Relaxed structures: amorphous Bi50Zr35Hf15 oxide

A learned potential made each cell by melting and quenching, and DFT then relaxed it at 0 K.

A cell of the glass, with its volume free (Bi18Hf5O63Zr13), relaxed in r2SCAN+rVV10:
99
Lattice="11.3156 0 0 0 11.3156 0 0 0 11.3156" pbc="T T T"
O 4.943 4.933 0.183
Zr 9.414 5.29 0.221
Bi 5.874 7.054 0.194
O 4.877 10.754 0.273
O 2.066 9.248 0.425
O 2.645 3.006 0.58
O 7.548 0.307 0.66
O 9.012 3.196 0.726
Bi 6.446 3.505 0.939
O 7.533 5.725 0.905
Hf 0.973 10.919 0.932
Zr 3.872 1.228 1.127
Bi 1.537 4.658 1.366
O 10.513 0.889 1.475
O 10.411 6.25 1.668
Bi 6.584 10.071 1.936
O 8.622 8.761 1.961
O 11.261 9.606 2.022
O 2.371 0.283 2.288
O 4.802 2.708 2.257
O 4.958 0.218 2.65
Bi 10.05 2.655 2.842
O 0.643 3.479 2.831
Bi 0.991 7.931 2.875
Bi 8.765 7.008 3.138
O 6.626 4.322 3.328
Bi 4.985 5.656 3.287
O 6.412 7.186 3.455
O 7.696 11.276 3.466
Bi 9.678 10.471 3.731
Bi 6.188 1.703 3.905
Zr 3.563 10.634 3.926
O 4.782 9.141 4.101
O 1.853 9.423 4.127
O 10.656 7.847 4.273
O 10.556 1.119 4.371
O 2.322 6.942 4.868
O 8.21 8.368 4.92
O 9.474 3.724 5.056
O 4.809 0.642 5.201
O 4.947 5.974 5.383
Zr 6.19 8.218 5.362
Bi 7.558 4.758 5.478
Bi 2.525 1.618 5.794
O 0.922 3.116 5.827
O 3.999 3.24 5.798
O 6.759 2.819 5.864
Bi 11.076 5.036 5.945
O 3.025 10.493 5.986
Zr 2.337 8.549 6.081
O 9.629 10.426 6.107
Hf 10.61 1.812 6.248
Bi 3.056 5.235 6.245
Zr 9.926 8.374 6.287
O 6.624 10.053 6.369
O 9.411 6.38 6.739
O 4.52 8.607 6.792
O 0.52 8.366 6.95
O 6.675 7.151 7.107
O 0.663 0.757 7.213
Zr 4.789 10.742 7.158
O 8.91 1.411 7.272
Bi 5.345 2.812 7.48
O 10.411 3.561 7.462
Zr 8.157 10.779 7.529
O 3.581 1.217 7.666
O 7.498 4.586 7.74
O 2.826 7.125 7.659
O 6.366 0.749 7.989
O 4.461 5.169 7.978
O 0.547 5.576 8.033
O 8.797 8.686 8.007
Hf 4.925 7.103 8.23
Zr 8.597 3.058 8.53
Zr 8.262 6.547 8.479
O 2.359 10.105 8.772
Hf 1.401 0.557 9.106
O 5.129 10.237 9.107
O 1.686 2.61 9.15
Bi 1.395 7.168 9.18
Zr 0.247 3.962 9.309
O 9.344 4.82 9.481
O 10.262 2.312 9.64
O 6.466 6.591 9.565
O 8.383 11.024 9.579
O 7.603 2.173 10.021
O 4.061 7.808 9.995
Bi 3.621 3.776 10.092
O 2.038 5.293 10.148
Zr 6.342 0.308 10.194
O 9.245 7.099 10.312
Hf 3.497 9.766 10.4
O 11.275 11.301 10.433
O 2.544 0.414 10.875
O 5.138 1.922 10.865
O 7.011 9.004 11.041
Bi 9.104 9.104 11.038
Zr 9.351 1.275 11.091
O 11.291 4.325 11.306

A cell of the glass, with its volume free (Bi18Hf6O63Zr12), relaxed in r2SCAN+rVV10:
99
Lattice="11.3168 0 0 0 11.3168 0 0 0 11.3168" pbc="T T T"
O 10.247 5.505 0.029
O 5.22 0.168 0.111
O 2.228 6.248 0.216
Hf 4.052 1.875 0.252
Hf 0.874 4.793 0.289
Bi 0.875 10.755 0.299
O 9.3 0.127 0.569
Bi 6.35 7.561 0.631
O 2.769 9.675 0.875
O 5.731 2.917 1.001
Bi 4.31 4.992 1.159
O 7.931 4.893 1.347
O 0.178 8.948 1.645
Bi 7.823 10.462 1.682
Bi 7.736 2.829 1.778
O 4.528 7.137 1.848
Bi 9.551 6.408 1.884
Bi 2.056 7.795 1.919
O 0.853 3.668 1.969
O 0.76 0.425 2.143
O 3.31 1.932 2.095
O 0.426 6.111 2.209
O 9.04 9.144 2.856
Hf 1.48 2.024 3.029
O 6.789 7.49 3.062
O 5.123 4.92 3.284
O 9.711 4.909 3.426
O 7.56 0.097 3.554
Bi 11.126 9.907 3.616
Bi 3.733 10.901 3.591
Zr 0.371 4.824 3.811
O 2.123 9.519 3.798
Hf 4.97 6.93 3.957
O 11.207 2.669 4.22
Bi 4.52 3.046 4.155
O 2.227 3.923 4.312
O 6.776 2.741 4.367
O 2.963 6.577 4.435
O 2.422 0.981 4.482
O 0.322 7.957 4.563
Bi 7.757 8.697 4.633
O 4.533 8.785 4.84
Bi 7.819 4.912 4.912
O 5.082 0.224 5.261
Zr 6.995 0.945 5.32
O 8.834 6.92 5.441
O 6.144 6.552 5.529
Zr 2.303 8.262 5.489
O 9.649 9.505 5.61
O 0.363 5.686 5.865
O 4.384 4.046 6.022
Zr 10.837 2.119 6.107
O 8.832 1.375 6.171
Zr 2.481 4.887 6.246
O 9.506 3.904 6.254
Hf 10.527 7.706 6.306
O 11.133 0.204 6.549
O 3.007 9.98 6.495
Zr 5.038 9.968 6.744
O 7.129 10.545 6.712
O 1.006 3.406 6.856
O 7.05 4.506 6.938
O 2.736 6.808 6.982
O 0.772 8.833 6.984
O 6.304 2.01 7.216
Zr 9.317 10.748 7.37
Bi 6.869 6.813 7.576
Hf 8.254 2.96 7.74
O 5.137 8.19 7.707
Zr 10.867 4.662 7.855
O 9.151 8.697 7.924
Zr 5.146 3.798 7.975
Bi 1.503 10.563 7.953
O 10.308 2.524 8.244
O 3.127 4.368 8.168
O 10.715 6.676 8.153
O 5.371 5.711 8.573
O 4.661 10.837 8.572
O 8.404 0.955 8.671
O 9.038 4.652 8.804
Bi 3.582 7.056 8.978
O 10.479 10.779 9.112
Bi 6.174 0.97 9.268
Bi 1.916 2.636 9.251
O 6.87 3.431 9.314
O 2.468 9.153 9.362
O 4.482 2.391 9.483
O 0.672 4.437 9.554
Bi 9.927 7.867 9.718
Zr 9.837 1.252 10.195
O 8.069 6.89 10.195
Zr 7.946 4.748 10.509
O 4.993 8.405 10.548
Zr 3.921 10.096 10.518
O 2.702 0.561 10.71
O 0.303 1.809 10.679
O 8.68 2.804 11.107
O 2.636 3.452 11.134
O 5.913 5.623 11.2

A cell of the glass, with its volume free (Bi18Hf5O63Zr13), relaxed in r2SCAN+rVV10:
99
Lattice="11.563 0 0 0 11.563 0 0 0 11.563" pbc="T T T"
O 3.055 5.338 0
O 8.871 3.042 0.156
Zr 0.014 11.191 0.178
O 1.649 0.982 0.284
O 1.893 10.019 0.312
O 8.599 7.371 0.411
O 9.716 10.287 0.54
O 11.513 8.085 0.703
O 4.718 10.182 0.748
Hf 3.149 11.543 1.226
O 10.73 1.175 1.525
O 4.89 4.216 1.501
O 3.173 7.833 1.455
O 7.669 5.229 1.605
Bi 10.767 6.192 1.58
O 6.98 9.239 1.695
O 7.77 0.499 1.931
Zr 3.448 5.787 1.882
O 5.463 6.942 1.973
O 4.433 1.327 2.104
Zr 1.436 8.67 2.111
Zr 9.373 2.541 2.191
Zr 8.685 10.246 2.181
O 0.311 10.491 2.162
Zr 7.46 7.248 2.289
O 10.843 3.944 2.396
O 1.258 6.305 2.409
Zr 4.855 8.931 2.428
O 2.366 4.085 2.747
O 3.013 10.053 2.685
O 2.067 0.896 2.95
O 7.51 2.841 2.983
Hf 6.171 4.394 2.963
O 9.156 8.282 2.962
Zr 6.25 1.09 3.113
Zr 11.532 0.517 3.407
Hf 3.239 2.458 3.544
O 10.577 6.223 3.729
O 5.386 10.738 3.655
O 9.819 10.794 3.827
Hf 0.589 4.709 3.902
O 4.582 5.348 3.947
O 5.269 2.752 4.041
O 7.217 5.909 3.997
O 6.433 8.37 4.041
O 10.06 1.808 4.056
O 1.066 8.514 4.125
O 3.926 7.993 4.188
O 1.322 2.868 4.608
O 7.214 0.398 4.83
Bi 10.194 8.093 4.855
Bi 2.666 10.924 4.909
Zr 5.568 6.738 5.106
O 0.625 0.093 5.296
Zr 2.409 7.547 5.335
Hf 6.331 9.993 5.329
O 3.437 1.472 5.394
O 1.618 5.679 5.388
O 10.822 4.242 5.51
O 8.384 9.466 5.623
Bi 9.088 11.541 5.74
Bi 8.532 4.818 5.888
Bi 0.101 2.466 6.29
O 9.442 6.639 6.405
O 4.683 10.901 6.427
O 3.889 6.466 6.493
Bi 5.286 1.396 6.571
O 6.479 5.588 6.575
O 5.632 8.493 6.595
O 2.454 9.102 6.581
Bi 3.168 4.351 6.658
O 7.248 11.02 7.219
O 1.363 3.647 7.543
Zr 4.025 9.353 7.902
O 9.163 4.286 7.968
Bi 7.547 9.116 8.125
Bi 10.865 5.537 8.224
O 4.318 1.768 8.353
Bi 5.395 6.362 8.493
O 4.082 4.727 8.623
O 3.675 7.718 8.959
O 5.674 9.76 9.216
O 2.734 10.251 9.16
Bi 2.582 1.053 9.34
O 10.016 7.031 9.528
Bi 9.509 2.485 9.761
O 8.489 9.78 9.873
O 10.901 4.079 9.985
O 11.464 9.816 10.131
O 2.36 3.026 10.223
Bi 1.837 8.642 10.247
O 11.204 1.385 10.427
O 6.114 5.383 10.432
Zr 9.842 8.616 10.745
Bi 4.374 3.885 10.77
O 4.066 0.605 10.871
Bi 5.953 11.074 10.87
Bi 8.126 5.338 11.088
Bi 0.751 3.022 11.557

A cell of the glass, with its volume free (Bi18Hf6O63Zr12), relaxed in r2SCAN+rVV10:
99
Lattice="11.3648 0 0 0 11.3648 0 0 0 11.3648" pbc="T T T"
Zr 7.217 7.635 0.029
Zr 11.111 10.686 0.038
Zr 8.153 1.732 0.112
O 1.298 3.969 0.272
Hf 1.663 7.748 0.323
O 7.201 11.099 0.302
O 8.558 3.747 0.356
O 6.088 5.978 0.456
O 9.011 6.742 0.53
O 3.218 6.357 0.641
O 6.286 2.571 0.676
O 0.962 0.811 0.779
O 1.475 9.621 1.191
Bi 4.52 10.587 1.248
Zr 6.873 4.319 1.604
Zr 3.268 4.456 1.639
O 10.067 9.971 1.699
O 2.818 2.471 1.768
Bi 11.272 4.644 1.773
O 7.241 8.635 1.758
O 8.757 1.061 1.875
O 0.686 7.355 2.18
Hf 7.9 10.547 2.239
O 4.996 4.25 2.502
O 5.995 11.209 2.71
O 3.339 0.062 2.837
Zr 1.502 1.288 2.834
O 0 2.705 2.764
O 1.722 4.838 2.936
Zr 0.35 9.286 2.929
Bi 9.088 7.211 3.146
O 7.904 3.417 3.225
O 7.142 5.839 3.218
Bi 4.68 1.723 3.557
Bi 9.4 1.816 3.826
O 0.447 11.218 3.891
Bi 2.255 6.742 4.081
Bi 5.812 7.266 4.054
O 8.474 11.132 4.088
O 10.45 8.479 4.322
O 1.853 8.958 4.335
O 2.571 1.933 4.44
O 7.723 8.485 4.437
O 9.531 5.606 4.59
Hf 7.803 4.588 5.026
O 4.118 5.919 4.957
O 5.259 1.044 5.6
O 6.032 3.588 5.569
O 1.141 5.947 5.628
O 8.72 2.884 5.727
Bi 1.124 3.453 5.689
O 6.618 6.28 5.723
Bi 1.758 10.601 5.681
Bi 9.144 9.685 5.759
Bi 5.57 10.218 5.963
O 3.006 3.487 6.635
Bi 4.679 4.818 6.724
Bi 10.618 6.152 6.737
O 7.396 10.881 6.691
O 0.983 1.507 6.806
Bi 6.952 1.879 6.83
O 0.187 9.98 6.963
O 8.049 5.106 7.211
O 5.791 8.425 7.164
O 8.74 8.032 7.271
Bi 3.47 1.416 7.353
O 2.783 9.078 7.446
O 0.26 4.322 7.543
Hf 7.151 6.989 7.612
O 5.19 2.506 8.007
O 4.905 10.718 8.018
Bi 11.001 1.209 8.439
O 0.117 7.372 8.421
Zr 1.124 9.094 8.608
Hf 4.419 8.805 8.72
O 5.125 6.841 8.867
Bi 8.172 4.343 9.304
O 2.669 5.332 9.256
O 3.226 1.946 9.39
O 10.147 5.288 9.409
O 7.84 6.49 9.526
O 0.769 11.054 9.46
Zr 0.809 4.709 9.558
Bi 7.437 10.48 9.612
O 7.066 1.576 9.683
O 0.612 2.597 9.71
O 5.877 4.3 9.696
O 2.775 8.498 10.029
Hf 5.206 2.376 10.157
Zr 10.017 7.208 10.195
O 5.889 9.017 10.242
Zr 4.39 5.622 10.281
O 8.693 8.847 10.338
O 9.684 0.522 10.556
O 0.081 8.789 10.571
O 0.431 6.298 11.011
Zr 2.215 2.072 11.117
O 3.869 3.718 11.154
O 4.152 0.868 11.361

A cell of the glass, with its volume free (Bi18Hf5O63Zr13), relaxed in r2SCAN+rVV10:
99
Lattice="11.3975 0 0 0 11.3975 0 0 0 11.3975" pbc="T T T"
O 4.862 2.037 0.097
Zr 8.023 9.56 0.251
Bi 0.102 4.738 0.425
O 3.502 10.515 0.44
O 7.347 1.437 0.561
O 2.126 5.57 0.62
Zr 8.158 5.747 0.611
O 10.198 6.41 0.764
O 0.432 10.517 0.844
Hf 3.327 1.046 1.026
O 10.192 1.323 1.043
Hf 4.985 3.856 1.021
O 5.997 9.111 1.047
O 1.023 7.966 1.258
O 9.68 8.963 1.538
O 8.984 3.928 1.611
O 3.248 2.949 1.959
Zr 5.354 7.382 1.967
O 8.002 10.792 2.023
O 4.474 5.391 2.264
O 5.034 0.566 2.386
O 7.023 6.166 2.377
Bi 2.111 9.504 2.359
Bi 10.117 11.016 2.429
O 6.254 3.157 2.527
Hf 10.75 7.443 2.458
O 3.385 7.655 2.473
Zr 6.93 1.141 2.573
O 2.22 0.605 2.668
O 0.4 5.667 2.736
Zr 2.447 5.838 2.769
Bi 10.055 3.335 3.448
O 8.747 1.633 3.704
O 0.323 8.883 3.652
Hf 2.495 2.255 3.797
O 5.556 8.244 3.822
O 9.422 7.109 3.915
Bi 6.457 4.722 4.108
O 2.38 4.245 4.192
Bi 4.645 10.917 4.422
O 8.514 4.365 4.541
O 6.724 0.293 4.619
Bi 7.643 8.573 4.627
O 2.208 6.77 4.679
O 0.789 1.903 4.788
O 2.839 9.348 4.898
O 3.857 1.528 4.997
O 7.261 6.563 5.447
O 10.837 4.453 5.468
Bi 4.045 7.701 5.619
Zr 0.955 8.498 5.585
Zr 9.482 6.028 5.67
Bi 7.894 1.461 6.031
O 6.182 2.788 6.03
Bi 1.408 5.046 6.074
O 11.358 6.853 6.242
O 8.995 8.09 6.427
O 6.232 8.742 6.431
O 0.125 10.026 6.534
O 4.702 10.983 6.674
Bi 0.441 1.324 6.769
O 8.293 10.749 6.929
Zr 4.677 1.69 6.983
O 2.391 8.085 7.156
O 2.428 1.197 7.485
Hf 7.24 7.173 7.512
O 0.797 3.286 7.62
O 3.992 3.648 7.642
O 8.649 5.707 7.582
O 6.49 0.906 7.906
Bi 9.715 9.538 7.89
Zr 6.311 10.228 7.896
O 5.588 6.328 8.248
Bi 2.533 9.949 8.296
Bi 10.256 4.169 8.684
O 7.61 8.734 8.704
O 4.644 9.352 8.833
Bi 5.74 4.353 8.926
O 4.417 1.499 9.093
Bi 2.576 2.777 9.155
O 0.512 10.678 9.36
O 7.731 2.456 9.643
O 0.434 5.24 9.732
O 10.532 2.288 9.991
Zr 6.243 1.248 10.131
O 2.32 8.697 10.148
Bi 2.935 6.353 10.19
O 6.415 10.609 10.259
O 4.152 4.459 10.433
O 9.217 4.584 10.562
O 9.474 10.536 10.641
Zr 11.366 0.589 10.788
Bi 0.164 8.824 10.855
Zr 4.686 9.297 10.864
O 1.818 1.406 11.081
Zr 8.871 2.632 11.341
O 4.503 7.309 11.326
O 7.854 7.576 11.322
O 6.594 4.582 11.379

A cell of the glass, with its volume free (Bi18Hf5O63Zr13), relaxed in r2SCAN+rVV10:
99
Lattice="11.459 0 0 0 11.459 0 0 0 11.459" pbc="T T T"
Zr 6.284 1.04 0.014
Zr 7.884 3.654 0.138
O 0.72 1.066 0.224
O 7.082 5.778 0.268
Hf 3.816 3.947 0.426
Bi 2.469 0.005 0.812
Bi 2.963 7.388 0.846
O 1.656 4.552 1.043
O 3.251 2.141 1.128
O 7.983 1.756 1.206
Bi 10.343 1.662 1.449
Bi 9.341 7.387 1.474
O 1.738 9.058 1.62
O 5.693 0.88 2
O 7.43 4.061 2.17
O 4.463 4.57 2.232
Zr 6.277 5.724 2.225
O 4.732 7.24 2.188
O 10.134 9.134 2.519
O 10.763 3.421 2.603
O 11.03 6.496 2.609
O 2.106 6.418 2.947
O 2.773 0.242 2.951
Hf 0.721 4.738 2.957
O 7.74 6.947 3.044
Bi 5.027 10.361 3.081
Bi 7.198 1.943 3.235
Bi 3.703 2.166 3.221
Bi 0.621 8.342 3.347
O 7.006 9.475 3.251
O 8.931 0.668 3.623
O 1.941 3.24 3.801
Zr 3.757 6.529 4.06
Bi 8.881 10.074 4.22
O 5.802 5.964 4.324
O 5.795 0.391 4.482
O 4.635 8.559 4.505
Zr 6.621 7.857 4.643
O 0.551 5.031 5.1
O 3.574 4.938 5.318
O 2.518 7.542 5.353
O 0.241 11.105 5.58
O 10.82 8.21 5.709
Bi 10.349 1.403 5.773
Zr 1.998 3.695 5.914
Bi 9.246 5.588 5.863
O 3.652 10.818 5.929
O 8.032 7.327 6.026
O 6.908 9.63 5.956
Bi 5.474 4.109 6.283
O 1.002 1.982 6.44
O 9.285 11.112 6.44
Zr 3.722 8.739 6.483
O 3.736 2.631 6.646
Bi 5.792 11.427 6.582
Bi 0.825 6.737 6.719
O 5.445 7.61 6.71
Zr 1.911 0.114 6.789
O 7.918 4.264 6.801
Zr 10.754 9.719 7.032
O 1.697 9.471 7.069
O 6.455 2.139 7.282
O 1.901 4.757 7.651
O 10.305 5.905 7.676
Zr 7.074 8.355 7.709
O 9.781 2.076 7.866
O 2.963 7.408 8.123
Hf 7.994 2.834 8.313
O 5.078 4.959 8.271
O 9.109 9.089 8.261
O 0.289 11.073 8.308
O 4.076 9.795 8.365
O 2.442 0.849 8.625
O 0.006 8.201 8.566
O 7.926 6.745 8.729
O 6.861 10.233 8.657
Bi 4.076 2.104 8.877
Hf 3.152 5.566 9.011
Bi 1.941 9.023 9.203
Zr 9.816 7.214 9.313
Bi 11.355 1.333 9.487
O 5.894 7.899 9.51
O 7.684 4.337 9.643
Zr 6.332 5.923 9.821
O 2.917 3.625 9.98
Zr 5.212 9.797 10.03
Hf 8.52 10.236 9.978
O 7.531 1.824 10.065
O 1.69 6.314 10.184
O 9.847 0.133 10.348
O 4.639 0.36 10.495
Bi 0.417 4.613 10.72
O 4.398 5.691 10.754
O 9.173 8.581 10.822
O 10.356 6.108 10.932
O 6.914 10.53 11.229
O 3.85 9.081 11.262
O 9.879 3.182 11.403
O 5.66 3.128 11.452
